Relaxed structures: Sr2FeAlO6

In Sr2FeAlO6, one Al atom in 4 was replaced by Si, Zn or Ge. All runs used one cell of 40 atoms, in which the atoms and the lattice relaxed.

Sr2FeAlO6 (P4/mmm), spin-polarized, relaxed in r2SCAN:
{"group": "P4/mmm", "cell": {"a": 3.796, "c": 7.604}, "sites": [["Al", "1d", 0.5, 0.5, 0.5], ["Fe", "1c", 0.5, 0.5, 0], ["O", "2e", 0, 0.5, 0.5], ["O", "2f", 0, 0.5, 0], ["O", "2h", 0.5, 0.5, 0.2407], ["Sr", "2g", 0, 0, 0.2534]]}

Sr2FeAlO6 (P4/mmm), spin-polarized, relaxed in r2SCAN+rVV10:
{"group": "P4/mmm", "cell": {"a": 3.785, "c": 7.58}, "sites": [["Al", "1d", 0.5, 0.5, 0.5], ["Fe", "1c", 0.5, 0.5, 0], ["O", "2e", 0, 0.5, 0.5], ["O", "2f", 0, 0.5, 0], ["O", "2h", 0.5, 0.5, 0.241], ["Sr", "2g", 0, 0, 0.2533]]}

Si substituting for Al in Sr2FeAlO6 (P4/mmm), 1 in 4, spin-polarized, relaxed in r2SCAN:
{"group": "I4/mmm", "cell": {"a": 7.565, "c": 15.106}, "sites": [["Al", "2a", 0, 0, 0], ["Al", "4c", 0, 0.5, 0], ["Fe", "4d", 0, 0.5, 0.25], ["Fe", "4e", 0, 0, 0.251], ["O", "4e", 0, 0, 0.1305], ["O", "4e", 0, 0, 0.3759], ["O", "8g", 0, 0.5, 0.1284], ["O", "8i", 0, 0.2522, 0], ["O", "8j", 0, 0.2366, 0.5], ["O", "16n", 0, 0.2497, 0.2512], ["Si", "2b", 0, 0, 0.5], ["Sr", "16m", 0.2494, 0.2494, 0.1233]]}

Si substituting for Al in Sr2FeAlO6 (P4/mmm), 1 in 4, spin-polarized, relaxed in PBEsol:
{"group": "I4/mmm", "cell": {"a": 7.522, "c": 15.05}, "sites": [["Al", "2a", 0, 0, 0], ["Al", "4c", 0, 0.5, 0], ["Fe", "4d", 0, 0.5, 0.25], ["Fe", "4e", 0, 0, 0.2509], ["O", "4e", 0, 0, 0.1309], ["O", "4e", 0, 0, 0.3757], ["O", "8g", 0, 0.5, 0.1288], ["O", "8i", 0, 0.2519, 0], ["O", "8j", 0, 0.2377, 0.5], ["O", "16n", 0, 0.2495, 0.2514], ["Si", "2b", 0, 0, 0.5], ["Sr", "16m", 0.2495, 0.2495, 0.1236]]}

Zn substituting for Al in Sr2FeAlO6 (P4/mmm), 1 in 4, spin-polarized, relaxed in r2SCAN:
{"group": "I4/mmm", "cell": {"a": 7.629, "c": 15.354}, "sites": [["Al", "2a", 0, 0, 0], ["Al", "4c", 0, 0.5, 0], ["Fe", "4d", 0, 0.5, 0.25], ["Fe", "4e", 0, 0, 0.2468], ["O", "4e", 0, 0, 0.1266], ["O", "4e", 0, 0, 0.3622], ["O", "8g", 0, 0.5, 0.1305], ["O", "8i", 0, 0.2497, 0], ["O", "8j", 0, 0.2607, 0.5], ["O", "16n", 0, 0.2509, 0.2477], ["Sr", "16m", 0.2479, 0.2479, 0.3765], ["Zn", "2b", 0, 0, 0.5]]}

Zn substituting for Al in Sr2FeAlO6 (P4/mmm), 1 in 4, spin-polarized, relaxed in PBEsol:
{"group": "I4/mmm", "cell": {"a": 7.56, "c": 15.328}, "sites": [["Al", "2a", 0, 0, 0], ["Al", "4c", 0, 0.5, 0], ["Fe", "4d", 0, 0.5, 0.25], ["Fe", "4e", 0, 0, 0.2469], ["O", "4e", 0, 0, 0.1273], ["O", "4e", 0, 0, 0.3618], ["O", "8g", 0, 0.5, 0.1309], ["O", "8i", 0, 0.2494, 0], ["O", "8j", 0, 0.2589, 0.5], ["O", "16n", 0, 0.2508, 0.2472], ["Sr", "16m", 0.2484, 0.2484, 0.377], ["Zn", "2b", 0, 0, 0.5]]}

Ge substituting for Al in Sr2FeAlO6 (P4/mmm), 1 in 4, spin-polarized, relaxed in r2SCAN:
{"group": "I4/mmm", "cell": {"a": 7.597, "c": 15.191}, "sites": [["Al", "2a", 0, 0, 0], ["Al", "4c", 0, 0.5, 0], ["Fe", "4d", 0, 0.5, 0.25], ["Fe", "4e", 0, 0, 0.2493], ["Ge", "2b", 0, 0, 0.5], ["O", "4e", 0, 0, 0.1298], ["O", "4e", 0, 0, 0.3721], ["O", "8g", 0, 0.5, 0.1293], ["O", "8i", 0, 0.2509, 0], ["O", "8j", 0, 0.2472, 0.5], ["O", "16n", 0, 0.2496, 0.2502], ["Sr", "16m", 0.2489, 0.2489, 0.1238]]}

Ge substituting for Al in Sr2FeAlO6 (P4/mmm), 1 in 4, spin-polarized, relaxed in PBEsol:
{"group": "I4/mmm", "cell": {"a": 7.55, "c": 15.147}, "sites": [["Al", "2a", 0, 0, 0], ["Al", "4c", 0, 0.5, 0], ["Fe", "4d", 0, 0.5, 0.25], ["Fe", "4e", 0, 0, 0.2491], ["Ge", "2b", 0, 0, 0.5], ["O", "4e", 0, 0, 0.1301], ["O", "4e", 0, 0, 0.3717], ["O", "8g", 0, 0.5, 0.1298], ["O", "8i", 0, 0.2509, 0], ["O", "8j", 0, 0.248, 0.5], ["O", "16n", 0, 0.2495, 0.2504], ["Sr", "16m", 0.2488, 0.2488, 0.1241]]}

Ge substituting for Al in Sr2FeAlO6 (P4/mmm), 1 in 4, spin-polarized, relaxed in r2SCAN+rVV10:
{"group": "I4/mmm", "cell": {"a": 7.575, "c": 15.148}, "sites": [["Al", "2a", 0, 0, 0], ["Al", "4c", 0, 0.5, 0], ["Fe", "4d", 0, 0.5, 0.25], ["Fe", "4e", 0, 0, 0.2492], ["Ge", "2b", 0, 0, 0.5], ["O", "4e", 0, 0, 0.1297], ["O", "4e", 0, 0, 0.3722], ["O", "8g", 0, 0.5, 0.1292], ["O", "8i", 0, 0.2508, 0], ["O", "8j", 0, 0.2474, 0.5], ["O", "16n", 0, 0.2496, 0.2502], ["Sr", "16m", 0.2488, 0.2488, 0.1237]]}
